Relaxed structures from a DFT study of these cases:
- a full inhibitor layer of acetylacetone (enol) (bound by Hacac + OH* → C5H7O2* + H2O) on amorphous Al2O3 with 7.2 OH per nm²
- an inhibitor layer of acetylacetone (enol) (bound by Hacac + OH* → C5H7O2* + H2O) on amorphous Al2O3 with 7.2 OH per nm²

They can include metastable forms and reference structures, such as a clean host or a free molecule. Learned potentials proposed many of the starting structures, and made any amorphous part.

A slab (Al36H14O61), relaxed in r2SCAN+rVV10 with the first 52 atoms held:
111
Lattice="10.3634 0 0 -0.0736 10.699 0 0 0 30" pbc="T T F"
H 0.559 4.656 6
H 9.607 0.713 6.199
H 5.632 10.403 6.731
O 0.467 5.129 6.829
O 9.748 10.666 6.761
H 9.216 6.821 7.071
O 5.081 10.394 7.52
H 5.85 3.325 7.611
H 1.074 0.032 7.696
O 8.667 6.339 7.703
O 9.895 2.857 7.856
O 7.309 9.059 7.923
O 7.394 1.112 8.008
O 5.21 2.731 8.013
O 2.407 3.369 8.13
Al 9.449 4.684 8.081
Al 1.776 5.05 8.104
O 2.843 6.349 8.106
Al 8.641 10.293 8.097
O 1.708 0.529 8.281
Al 1.059 2.227 8.485
Al 5.694 1.061 8.626
O 7.882 4.029 8.639
O 9.609 8.793 8.656
Al 8.473 2.212 8.85
Al 5.698 9.097 8.78
Al 8.071 7.672 8.858
O 3.776 9.044 9.201
Al 3.864 3.176 9.336
O 0.419 4.942 9.326
O 9.387 0.712 9.424
Al 3.141 7.388 9.432
O 4.031 1.361 9.509
O 6.329 7.542 9.528
Al 2.936 10.63 9.5
O 5.972 10.427 9.972
Al 6.879 4.149 10.114
O 0.801 2.328 10.245
O 5.134 4.168 10.174
Al 10.305 8.272 10.16
O 1.593 7.613 10.329
O 9.011 7.104 10.36
O 7.605 2.534 10.503
O 2.728 4.054 10.619
Al 0.226 0.58 10.739
O 4.096 6.629 10.674
Al 0.954 4.024 10.781
O 1.936 10.629 10.955
O 7.274 5.504 11.122
Al 5.875 6.843 11.183
O 9.971 9.604 11.252
Al 4.009 4.947 11.604
Al 5.887 10.122 11.642
Al 8.893 5.934 11.701
O 10.055 4.546 11.954
Al 8.014 1.818 12.088
Al 1.986 7.266 12.083
O 9.744 1.331 12.21
O 6.37 8.449 12.192
O 4.387 10.533 12.501
O 6.89 0.551 12.577
O 2.476 5.649 12.569
O 5.234 5.971 12.622
O 0.262 7.417 12.658
Al 2.551 10.396 12.689
O 4.511 3.568 12.77
Al 10.095 9.12 12.898
O 2.729 8.532 13.065
O 7.628 3.124 13.178
O 2.306 1.427 13.324
O 8.611 5.926 13.511
O 0.876 10.225 13.533
Al 0.397 1.205 13.71
Al 3.491 2.587 13.832
Al 6.009 3.333 13.782
Al 9.672 4.359 13.809
Al 7.06 8.505 13.872
Al 5.342 0.231 14.046
O 8.812 8.617 13.96
O 0.303 2.914 14.346
Al 2.266 5.354 14.312
Al 5.125 6.142 14.326
O 5.069 1.911 14.497
O 0.547 5.511 14.533
Al 9.951 7.034 14.459
H 1.247 3.25 14.66
O 2.623 3.738 14.799
O 6.487 7.145 14.806
O 6.62 9.99 14.788
O 9.396 0.923 14.919
O 6.042 4.715 14.918
O 3.487 6.57 14.88
Al 2.838 8.335 14.935
O 3.884 9.987 14.906
Al 7.638 5.624 15.094
O 0.97 8.044 15.169
O 8.653 4.132 15.34
Al 8.048 10.648 15.654
Al 9.172 2.509 15.864
O 8.85 6.734 15.942
H 3.882 10.067 15.876
H 0.795 8.425 16.038
H 8.57 7.58 16.349
O 7.614 1.55 16.373
O 2.995 8.631 16.688
O 8.513 9.409 16.78
H 7.016 1.76 17.089
O 10.112 2.469 17.297
H 2.941 7.902 17.304
H 0.328 3.192 17.528
H 8.951 9.662 17.593
